Relaxed structures from a DFT study of Os on Mo's site at the 1/2⟨111⟩ screw dislocation in Mo (Im-3m)

They can include metastable forms and reference structures, such as a clean host or a free molecule. Learned potentials proposed many of the starting structures, and made any amorphous part.

The defect in the dipole's cell (Mo692Os), relaxed in PBEsol with the first 510 atoms held:
693
Lattice="26.8772 -24.396 1.3538 26.8772 24.396 -1.3538 0 0 8.1315" pbc="T T T"
Mo 27.551 21.079 -1.038
Mo 37.763 12.198 -0.619
Mo 14.741 12.197 -0.55
Mo 18.612 9.994 -0.378
Mo 33.944 9.976 -0.445
Mo 18.611 14.401 -0.379
Mo 33.944 14.419 -0.445
Mo 18.619 5.584 -0.28
Mo 22.465 7.778 -0.258
Mo 30.125 7.75 -0.296
Mo 26.304 9.98 -0.275
Mo 22.466 12.197 -0.3
Mo 30.128 12.197 -0.337
Mo 26.304 14.414 -0.275
Mo 22.464 16.616 -0.258
Mo 30.125 16.645 -0.294
Mo 30.104 3.303 -0.164
Mo 26.291 5.543 -0.197
Mo 26.291 18.851 -0.195
Mo 30.104 21.093 -0.162
Mo 18.591 1.157 -0.052
Mo 9.552 3.385 -0.087
Mo 22.445 3.35 -0.132
Mo 44.13 5.527 -0.096
Mo 26.25 1.105 -0.048
Mo 26.25 23.29 -0.046
Mo 40.315 3.336 0.076
Mo 9.573 7.785 0.066
Mo 33.864 -3.379 0.217
Mo 18.54 -3.298 0.217
Mo 37.721 -1.165 0.218
Mo 14.756 -1.093 0.219
Mo 40.31 7.77 0.152
Mo 46.767 -3.369 0.291
Mo 13.46 5.582 0.335
Mo 13.452 9.99 0.295
Mo 36.489 9.981 0.348
Mo 36.489 14.414 0.348
Mo 42.921 -1.168 0.367
Mo 4.481 -1.073 0.375
Mo 50.574 -1.123 0.409
Mo 36.49 5.544 0.408
Mo 14.707 -5.544 0.492
Mo 46.715 1.072 0.525
Mo 8.275 1.167 0.533
Mo 17.328 7.789 0.514
Mo 32.672 7.75 0.537
Mo 17.321 12.197 0.467
Mo 32.672 12.197 0.495
Mo 32.671 16.646 0.538
Mo 37.745 -9.991 0.606
Mo 37.737 -5.582 0.565
Mo 21.183 9.991 0.593
Mo 28.854 9.975 0.601
Mo 25.027 12.197 0.622
Mo 21.183 14.403 0.593
Mo 28.854 14.42 0.602
Mo 10.887 -7.77 0.749
Mo 36.44 1.092 0.681
Mo 13.476 1.164 0.683
Mo 32.656 3.297 0.683
Mo 17.332 3.379 0.684
Mo 28.844 5.531 0.683
Mo 21.181 5.573 0.682
Mo 25.023 7.767 0.661
Mo 25.022 16.627 0.661
Mo 21.18 18.821 0.681
Mo 28.843 18.864 0.685
Mo 41.624 -7.786 0.834
Mo 10.882 -3.336 0.824
Mo 28.804 1.088 0.845
Mo 24.998 3.333 0.777
Mo 42.866 3.307 0.773
Mo 8.274 5.585 0.841
Mo 24.997 21.062 0.779
Mo 24.946 -1.106 0.948
Mo 21.143 1.14 0.86
Mo 42.856 7.758 0.922
Mo 7.066 -5.528 0.996
Mo 41.644 -3.385 0.987
Mo 32.605 -1.158 0.952
Mo 17.288 -1.068 1.019
Mo 45.495 -5.585 1.072
Mo 39.037 1.108 1.125
Mo 12.16 3.405 1.129
Mo 39.036 5.555 1.128
Mo 12.16 7.783 1.13
Mo 39.037 9.986 1.128
Mo 49.321 -3.351 1.222
Mo 7.031 -1.067 1.238
Mo 17.254 -5.528 1.26
Mo 36.428 -3.385 1.264
Mo 45.468 -1.158 1.301
Mo 35.217 7.758 1.334
Mo 16.033 9.992 1.327
Mo 35.216 12.198 1.302
Mo 16.033 14.403 1.326
Mo 35.217 16.638 1.335
Mo 36.449 -7.785 1.418
Mo 13.438 -3.337 1.432
Mo 3.176 1.141 1.397
Mo 49.269 1.088 1.41
Mo 16.046 5.584 1.418
Mo 31.4 9.973 1.448
Mo 31.4 14.422 1.449
Mo 13.434 -12.198 1.52
Mo 13.433 -7.771 1.506
Mo 35.207 3.307 1.482
Mo 31.394 5.524 1.536
Mo 19.9 7.787 1.502
Mo 23.747 9.985 1.53
Mo 19.897 12.197 1.456
Mo 27.58 12.197 1.513
Mo 23.747 14.409 1.53
Mo 19.899 16.607 1.502
Mo 31.394 18.871 1.538
Mo 40.328 -9.991 1.648
Mo 41.633 1.091 1.572
Mo 10.846 1.166 1.581
Mo 45.417 3.297 1.571
Mo 6.988 3.379 1.576
Mo 19.891 3.368 1.649
Mo 23.737 5.558 1.61
Mo 27.576 7.757 1.552
Mo 27.576 16.637 1.553
Mo 23.736 18.836 1.611
Mo 40.336 -5.583 1.687
Mo 31.358 1.073 1.729
Mo 16.045 1.166 1.726
Mo 27.551 3.316 1.671
Mo 27.551 21.079 1.672
Mo 27.5 -23.273 1.845
Mo 9.613 -5.544 1.763
Mo 27.5 -1.123 1.845
Mo 23.697 1.122 1.766
Mo 41.583 5.543 1.848
Mo 44.204 -7.79 1.866
Mo 35.151 -1.167 1.885
Mo 19.838 -1.074 1.882
Mo 10.861 5.582 1.923
Mo 41.585 9.981 1.909
Mo 44.208 -3.379 2.035
Mo 5.78 -3.297 2.04
Mo 40.35 -1.167 2.029
Mo 9.564 -1.092 2.039
Mo 15.989 -3.308 2.129
Mo 37.763 7.77 2.105
Mo 37.763 12.198 2.091
Mo 35.15 -5.585 2.193
Mo 1.927 -1.089 2.201
Mo 48.02 -1.142 2.214
Mo 37.759 3.336 2.178
Mo 14.747 7.785 2.193
Mo 14.741 12.197 2.161
Mo 15.98 -7.759 2.277
Mo 51.823 1.105 2.303
Mo 5.729 1.157 2.31
Mo 14.768 3.384 2.347
Mo 18.612 9.994 2.332
Mo 33.944 9.976 2.265
Mo 18.611 14.401 2.332
Mo 33.944 14.419 2.266
Mo 44.165 1.067 2.373
Mo 33.943 5.527 2.351
Mo 18.619 5.584 2.431
Mo 30.125 7.75 2.415
Mo 26.304 9.98 2.436
Mo 22.466 12.197 2.411
Mo 30.128 12.197 2.373
Mo 26.304 14.414 2.436
Mo 30.125 16.645 2.417
Mo 39.037 -12.198 2.483
Mo 12.16 -9.986 2.483
Mo 39.036 -7.784 2.481
Mo 12.16 -5.555 2.483
Mo 39.037 -3.406 2.482
Mo 12.159 -1.109 2.486
Mo 30.104 3.303 2.546
Mo 26.291 5.543 2.514
Mo 22.465 7.778 2.452
Mo 22.464 16.616 2.452
Mo 26.291 18.851 2.515
Mo 30.104 21.093 2.549
Mo 33.908 1.067 2.592
Mo 9.552 3.385 2.624
Mo 22.445 3.35 2.579
Mo 44.13 5.527 2.615
Mo 26.25 1.105 2.663
Mo 18.591 1.157 2.659
Mo 26.25 23.29 2.665
Mo 42.922 -5.586 2.769
Mo 8.331 -3.307 2.838
Mo 22.392 -1.089 2.766
Mo 30.053 -1.141 2.751
Mo 40.315 3.336 2.786
Mo 9.573 7.785 2.777
Mo 33.864 -3.379 2.928
Mo 18.54 -3.298 2.928
Mo 37.721 -1.165 2.929
Mo 14.756 -1.093 2.93
Mo 40.31 7.77 2.862
Mo 46.767 -3.369 3.001
Mo 13.46 5.582 3.046
Mo 13.452 9.99 3.005
Mo 42.921 -1.168 3.078
Mo 4.481 -1.073 3.086
Mo 50.574 -1.123 3.12
Mo 36.49 5.544 3.118
Mo 36.489 9.981 3.058
Mo 36.489 14.414 3.059
Mo 14.707 -5.544 3.203
Mo 46.715 1.072 3.236
Mo 8.275 1.167 3.243
Mo 17.328 7.789 3.224
Mo 32.672 7.75 3.247
Mo 17.321 12.197 3.178
Mo 32.672 12.197 3.205
Mo 32.671 16.646 3.249
Mo 37.745 -14.406 3.317
Mo 14.708 -9.982 3.263
Mo 37.745 -9.991 3.316
Mo 37.737 -5.582 3.276
Mo 21.183 9.991 3.303
Mo 28.854 9.975 3.312
Mo 25.027 12.197 3.332
Mo 21.183 14.403 3.303
Mo 28.854 14.42 3.313
Mo 36.441 1.092 3.392
Mo 13.476 1.164 3.394
Mo 32.656 3.297 3.394
Mo 17.332 3.379 3.394
Mo 28.844 5.531 3.393
Mo 21.181 5.573 3.393
Mo 25.023 7.767 3.371
Mo 25.022 16.627 3.372
Mo 21.18 18.821 3.392
Mo 28.844 18.864 3.396
Mo 10.887 -7.77 3.459
Mo 41.624 -7.786 3.545
Mo 10.882 -3.336 3.535
Mo 24.998 3.333 3.488
Mo 42.866 3.307 3.483
Mo 24.997 21.062 3.489
Mo 21.143 1.14 3.571
Mo 28.804 1.088 3.556
Mo 8.274 5.585 3.552
Mo 42.856 7.758 3.633
Mo 7.066 -5.528 3.707
Mo 41.644 -3.385 3.697
Mo 32.605 -1.158 3.663
Mo 17.288 -1.068 3.73
Mo 24.946 -1.106 3.658
Mo 45.495 -5.585 3.782
Mo 39.037 1.108 3.835
Mo 12.16 3.405 3.839
Mo 39.036 5.555 3.839
Mo 12.16 7.783 3.84
Mo 39.037 9.986 3.839
Mo 49.321 -3.351 3.932
Mo 7.031 -1.067 3.949
Mo 17.254 -5.528 3.97
Mo 36.429 -3.385 3.975
Mo 45.468 -1.158 4.011
Mo 35.217 7.758 4.045
Mo 16.033 9.992 4.037
Mo 35.216 12.198 4.013
Mo 16.033 14.403 4.036
Mo 35.217 16.638 4.045
Mo 36.449 -7.785 4.129
Mo 13.438 -3.337 4.143
Mo 3.176 1.141 4.108
Mo 49.269 1.088 4.12
Mo 16.046 5.584 4.129
Mo 13.434 -12.198 4.23
Mo 13.433 -7.771 4.217
Mo 35.207 3.307 4.193
Mo 31.394 5.524 4.246
Mo 19.9 7.787 4.213
Mo 23.747 9.985 4.24
Mo 31.4 9.973 4.158
Mo 19.897 12.197 4.166
Mo 27.58 12.197 4.223
Mo 23.747 14.409 4.24
Mo 31.4 14.422 4.159
Mo 19.899 16.607 4.212
Mo 31.394 18.871 4.248
Mo 41.633 1.091 4.283
Mo 10.846 1.166 4.292
Mo 45.417 3.297 4.281
Mo 6.988 3.379 4.286
Mo 23.737 5.558 4.321
Mo 27.576 7.757 4.262
Mo 27.576 16.637 4.264
Mo 23.736 18.836 4.321
Mo 40.328 -9.991 4.359
Mo 40.336 -5.583 4.398
Mo 31.358 1.073 4.439
Mo 16.045 1.166 4.437
Mo 27.551 3.316 4.381
Mo 19.891 3.368 4.359
Mo 27.551 21.079 4.383
Mo 9.613 -5.544 4.473
Mo 23.697 1.122 4.476
Mo 27.5 -23.273 4.556
Mo 44.204 -7.79 4.576
Mo 35.151 -1.167 4.596
Mo 19.838 -1.074 4.593
Mo 27.5 -1.123 4.556
Mo 41.583 5.543 4.558
Mo 10.861 5.582 4.634
Mo 41.585 9.981 4.619
Mo 44.209 -3.379 4.746
Mo 40.351 -1.167 4.739
Mo 9.564 -1.092 4.749
Mo 5.78 -3.298 4.751
Mo 15.989 -3.308 4.839
Mo 37.763 7.77 4.815
Mo 37.763 12.198 4.802
Mo 35.15 -5.585 4.903
Mo 1.927 -1.089 4.911
Mo 48.02 -1.142 4.924
Mo 37.759 3.336 4.889
Mo 14.747 7.785 4.903
Mo 14.741 12.197 4.871
Mo 15.98 -7.759 4.987
Mo 51.823 1.105 5.013
Mo 5.729 1.157 5.021
Mo 18.612 9.994 5.043
Mo 33.944 9.976 4.976
Mo 18.611 14.401 5.042
Mo 33.944 14.419 4.976
Mo 44.165 1.067 5.083
Mo 14.768 3.384 5.058
Mo 33.943 5.527 5.062
Mo 18.619 5.584 5.141
Mo 30.125 7.75 5.125
Mo 26.304 9.98 5.146
Mo 22.466 12.197 5.121
Mo 30.128 12.197 5.084
Mo 26.304 14.414 5.146
Mo 30.125 16.645 5.127
Mo 39.037 -12.198 5.193
Mo 12.16 -9.986 5.193
Mo 39.036 -7.784 5.192
Mo 12.16 -5.555 5.193
Mo 39.037 -3.406 5.193
Mo 12.159 -1.109 5.196
Mo 26.291 5.543 5.224
Mo 22.465 7.778 5.163
Mo 22.464 16.616 5.163
Mo 26.291 18.851 5.226
Mo 33.908 1.067 5.302
Mo 30.104 3.303 5.257
Mo 9.552 3.385 5.334
Mo 22.445 3.35 5.289
Mo 44.13 5.527 5.325
Mo 30.104 21.093 5.259
Mo 26.25 1.105 5.373
Mo 18.591 1.157 5.369
Mo 26.25 23.29 5.375
Mo 42.922 -5.586 5.48
Mo 8.331 -3.307 5.549
Mo 22.392 -1.089 5.476
Mo 30.053 -1.141 5.462
Mo 40.315 3.336 5.497
Mo 9.573 7.785 5.487
Mo 33.864 -3.379 5.638
Mo 18.54 -3.298 5.638
Mo 37.721 -1.164 5.639
Mo 14.756 -1.093 5.64
Mo 40.31 7.77 5.573
Mo 46.767 -3.369 5.712
Mo 13.452 9.99 5.716
Mo 42.921 -1.168 5.788
Mo 4.481 -1.073 5.796
Mo 50.574 -1.123 5.83
Mo 36.49 5.544 5.829
Mo 13.46 5.582 5.756
Mo 36.489 9.981 5.769
Mo 36.489 14.414 5.769
Mo 14.707 -5.544 5.913
Mo 46.715 1.072 5.946
Mo 17.328 7.789 5.935
Mo 17.321 12.197 5.888
Mo 32.672 12.197 5.916
Mo 37.745 -14.406 6.027
Mo 14.708 -9.982 5.973
Mo 37.745 -9.991 6.027
Mo 37.737 -5.582 5.986
Mo 8.275 1.167 5.954
Mo 32.672 7.75 5.958
Mo 21.183 9.991 6.014
Mo 28.854 9.975 6.022
Mo 25.027 12.197 6.043
Mo 21.183 14.403 6.014
Mo 28.854 14.42 6.024
Mo 32.671 16.646 5.96
Mo 36.44 1.092 6.102
Mo 13.476 1.164 6.105
Mo 32.656 3.297 6.104
Mo 17.332 3.379 6.105
Mo 28.844 5.531 6.104
Mo 21.181 5.573 6.103
Mo 25.023 7.767 6.082
Mo 25.022 16.627 6.083
Mo 21.18 18.821 6.103
Mo 28.844 18.864 6.107
Mo 10.887 -7.77 6.17
Mo 10.882 -3.336 6.245
Mo 24.998 3.333 6.198
Mo 42.866 3.307 6.194
Mo 24.997 21.062 6.2
Mo 41.624 -7.786 6.255
Mo 21.143 1.14 6.281
Mo 28.804 1.088 6.266
Mo 8.274 5.585 6.262
Mo 42.856 7.758 6.343
Mo 7.066 -5.528 6.417
Mo 41.644 -3.385 6.408
Mo 32.605 -1.158 6.374
Mo 17.288 -1.068 6.44
Mo 24.946 -1.106 6.369
Mo 45.495 -5.585 6.493
Mo 39.037 1.108 6.546
Mo 39.036 5.555 6.55
Mo 39.037 9.986 6.549
Mo 49.321 -3.351 6.643
Mo 12.16 3.405 6.55
Mo 12.16 7.783 6.551
Mo 17.254 -5.528 6.681
Mo 36.428 -3.385 6.685
Mo 45.468 -1.158 6.722
Mo 7.031 -1.067 6.659
Mo 16.033 9.992 6.748
Mo 35.216 12.198 6.724
Mo 16.033 14.403 6.747
Mo 36.449 -7.785 6.839
Mo 3.176 1.141 6.819
Mo 49.269 1.088 6.83
Mo 16.046 5.584 6.839
Mo 35.217 7.758 6.756
Mo 35.217 16.638 6.756
Mo 13.434 -12.198 6.941
Mo 13.433 -7.771 6.927
Mo 13.438 -3.337 6.854
Mo 35.207 3.307 6.903
Mo 19.9 7.787 6.924
Mo 31.4 9.973 6.869
Mo 19.897 12.197 6.877
Mo 27.58 12.197 6.934
Mo 31.4 14.422 6.87
Mo 19.899 16.607 6.923
Mo 41.633 1.091 6.994
Mo 10.846 1.166 7.003
Mo 45.417 3.297 6.992
Mo 6.988 3.379 6.997
Mo 31.394 5.524 6.957
Mo 23.737 5.558 7.032
Mo 27.576 7.757 6.973
Mo 23.747 9.985 6.951
Mo 23.747 14.409 6.951
Mo 27.576 16.637 6.974
Mo 23.736 18.836 7.032
Mo 31.394 18.871 6.959
Mo 40.328 -9.991 7.069
Mo 40.336 -5.583 7.108
Mo 31.358 1.073 7.149
Mo 16.045 1.166 7.148
Mo 27.551 3.316 7.092
Mo 19.891 3.368 7.07
Mo 9.613 -5.544 7.184
Mo 23.697 1.122 7.187
Mo 27.5 -23.273 7.266
Mo 44.204 -7.79 7.287
Mo 35.152 -1.167 7.306
Mo 19.838 -1.074 7.304
Mo 27.5 -1.123 7.266
Mo 41.583 5.543 7.269
Mo 10.861 5.582 7.345
Mo 41.585 9.981 7.329
Mo 40.351 -1.167 7.449
Mo 44.209 -3.379 7.457
Mo 5.78 -3.297 7.462
Mo 15.989 -3.308 7.55
Mo 9.564 -1.092 7.46
Mo 37.763 7.77 7.526
Mo 35.15 -5.585 7.614
Mo 1.927 -1.089 7.622
Mo 48.02 -1.142 7.634
Mo 37.759 3.336 7.599
Mo 14.747 7.785 7.614
Mo 15.98 -7.759 7.698
Mo 51.823 1.105 7.724
Mo 5.729 1.157 7.732
Mo 44.165 1.067 7.793
Mo 14.768 3.384 7.769
Mo 33.943 5.527 7.772
Mo 39.037 -12.198 7.903
Mo 12.16 -9.986 7.904
Mo 39.036 -7.784 7.902
Mo 12.16 -5.555 7.904
Mo 39.037 -3.406 7.904
Mo 12.159 -1.109 7.907
Mo 33.908 1.067 8.012
Mo 42.922 -5.586 8.191
Mo 22.392 -1.089 8.187
Mo 30.053 -1.141 8.172
Mo 8.33 -3.307 8.26
Mo 37.745 -14.406 8.737
Mo 14.708 -9.982 8.684
Mo 4.429 3.369 0.609
Mo 46.681 5.525 0.719
Mo 28.752 -3.351 1.032
Mo 24.906 -18.85 1.096
Mo 24.905 -5.546 1.097
Mo 21.092 -3.305 1.065
Mo 32.578 -18.811 1.182
Mo 21.073 -16.645 1.195
Mo 28.736 -16.624 1.154
Mo 24.904 -14.396 1.19
Mo 21.062 -12.198 1.234
Mo 28.709 -12.198 1.215
Mo 24.903 -10 1.19
Mo 21.073 -7.752 1.196
Mo 28.735 -7.772 1.154
Mo 32.578 -5.585 1.18
Mo 17.253 -14.42 1.344
Mo 32.584 -14.402 1.279
Mo 17.253 -9.977 1.345
Mo 32.583 -9.995 1.279
Mo 36.455 -12.198 1.45
Mo 23.646 -21.079 1.938
Mo 23.646 -3.318 1.94
Mo 27.46 -18.836 2
Mo 27.459 -5.561 2
Mo 31.305 -3.37 1.962
Mo 23.622 -16.635 2.06
Mo 31.296 -16.607 2.109
Mo 27.455 -14.42 2.078
Mo 23.605 -12.198 2.095
Mo 27.455 -9.975 2.078
Mo 23.622 -7.761 2.062
Mo 31.295 -7.789 2.109
Mo 19.803 -5.526 2.075
Mo 19.798 -14.422 2.162
Mo 31.297 -12.198 2.157
Mo 19.798 -9.974 2.163
Mo 35.163 -14.404 2.285
Mo 15.982 -12.198 2.309
Mo 35.163 -9.993 2.284
Mo 47.97 3.303 2.419
Mo 26.199 -21.062 2.832
Mo 26.198 -3.334 2.834
Mo 22.353 -18.866 2.926
Mo 30.017 -18.822 2.929
Mo 26.174 -16.624 2.949
Mo 30.016 -5.573 2.928
Mo 22.352 -5.531 2.929
Mo 22.346 -14.419 3.009
Mo 30.01 -14.402 3.019
Os 26.174 -12.198 2.991
Mo 22.346 -9.977 3.01
Mo 30.01 -9.994 3.019
Mo 26.174 -7.772 2.95
Mo 18.525 -16.647 3.072
Mo 33.869 -16.606 3.099
Mo 18.525 -12.198 3.116
Mo 33.877 -12.198 3.144
Mo 18.525 -7.751 3.074
Mo 33.868 -7.79 3.097
Mo 4.43 3.369 3.32
Mo 46.68 5.525 3.43
Mo 28.752 -21.045 3.743
Mo 28.751 -3.351 3.743
Mo 24.906 -18.85 3.806
Mo 24.905 -5.546 3.808
Mo 21.092 -3.305 3.776
Mo 32.578 -18.811 3.892
Mo 21.072 -16.645 3.905
Mo 28.731 -16.615 3.867
Mo 24.886 -14.425 3.89
Mo 21.072 -12.198 3.946
Mo 28.744 -12.198 3.915
Mo 24.886 -9.971 3.89
Mo 21.072 -7.752 3.907
Mo 28.73 -7.781 3.867
Mo 32.577 -5.585 3.891
Mo 32.584 -14.402 3.99
Mo 32.584 -9.995 3.99
Mo 17.254 -14.42 4.055
Mo 17.254 -9.977 4.056
Mo 36.455 -12.198 4.161
Mo 23.645 -21.079 4.649
Mo 27.46 -18.835 4.71
Mo 27.459 -5.561 4.711
Mo 31.305 -3.369 4.673
Mo 23.645 -3.317 4.651
Mo 23.617 -16.645 4.772
Mo 31.296 -16.607 4.819
Mo 27.438 -14.391 4.778
Mo 23.638 -12.198 4.795
Mo 27.438 -10.005 4.778
Mo 23.617 -7.751 4.774
Mo 31.295 -7.789 4.819
Mo 19.803 -5.526 4.786
Mo 19.798 -14.422 4.873
Mo 31.309 -12.198 4.871
Mo 19.798 -9.974 4.873
Mo 35.163 -14.403 4.996
Mo 15.982 -12.198 5.019
Mo 35.163 -9.993 4.995
Mo 47.97 3.304 5.129
Mo 26.199 -21.062 5.542
Mo 26.198 -3.334 5.544
Mo 22.355 -18.862 5.637
Mo 30.016 -18.82 5.639
Mo 30.015 -5.576 5.639
Mo 22.354 -5.535 5.64
Mo 26.173 -16.625 5.659
Mo 22.346 -14.42 5.718
Mo 30.011 -14.402 5.728
Mo 26.171 -12.198 5.704
Mo 22.346 -9.977 5.719
Mo 30.011 -9.994 5.728
Mo 26.173 -7.771 5.66
Mo 18.526 -16.647 5.783
Mo 33.869 -16.606 5.809
Mo 18.527 -12.198 5.826
Mo 18.526 -7.751 5.784
Mo 33.868 -7.791 5.807
Mo 33.872 -12.198 5.856
Mo 4.429 3.369 6.03
Mo 46.681 5.525 6.14
Mo 28.753 -21.044 6.453
Mo 24.906 -18.851 6.518
Mo 24.906 -5.545 6.52
Mo 28.751 -3.351 6.453
Mo 21.093 -3.305 6.486
Mo 32.578 -18.811 6.603
Mo 21.072 -16.645 6.617
Mo 28.727 -16.608 6.574
Mo 24.895 -14.412 6.596
Mo 28.728 -12.198 6.621
Mo 24.895 -9.984 6.596
Mo 21.072 -7.751 6.618
Mo 28.726 -7.788 6.574
Mo 32.577 -5.585 6.601
Mo 32.585 -14.402 6.702
Mo 21.079 -12.198 6.652
Mo 32.584 -9.995 6.701
Mo 17.254 -14.42 6.766
Mo 17.254 -9.977 6.766
Mo 36.454 -12.198 6.871
Mo 23.646 -21.079 7.359
Mo 27.46 -18.836 7.419
Mo 27.46 -5.56 7.42
Mo 31.305 -3.37 7.383
Mo 23.645 -3.318 7.362
Mo 23.626 -16.629 7.485
Mo 31.297 -16.607 7.529
Mo 27.448 -14.407 7.503
Mo 23.621 -12.198 7.521
Mo 27.447 -9.989 7.503
Mo 23.625 -7.767 7.487
Mo 31.296 -7.789 7.529
Mo 19.803 -5.526 7.496
Mo 19.797 -14.423 7.582
Mo 31.289 -12.198 7.582
Mo 19.798 -9.974 7.583
Mo 35.163 -14.403 7.706
Mo 15.982 -12.198 7.73
Mo 35.163 -9.993 7.705
Mo 47.97 3.303 7.84
Mo 26.199 -21.062 8.253
Mo 22.354 -18.863 8.347
Mo 30.015 -18.818 8.349
Mo 30.014 -5.578 8.348
Mo 22.353 -5.533 8.35
Mo 26.199 -3.334 8.255
Mo 26.175 -16.624 8.372
Mo 22.345 -14.418 8.431
Mo 30.01 -14.403 8.441
Mo 26.171 -12.198 8.407
Mo 22.345 -9.978 8.432
Mo 30.01 -9.993 8.441
Mo 26.175 -7.771 8.373
Mo 18.526 -16.646 8.493
Mo 33.869 -16.606 8.52
Mo 18.529 -12.198 8.536
Mo 18.526 -7.751 8.495
Mo 33.868 -7.79 8.518
Mo 33.874 -12.198 8.565
Mo 28.753 -21.045 9.164
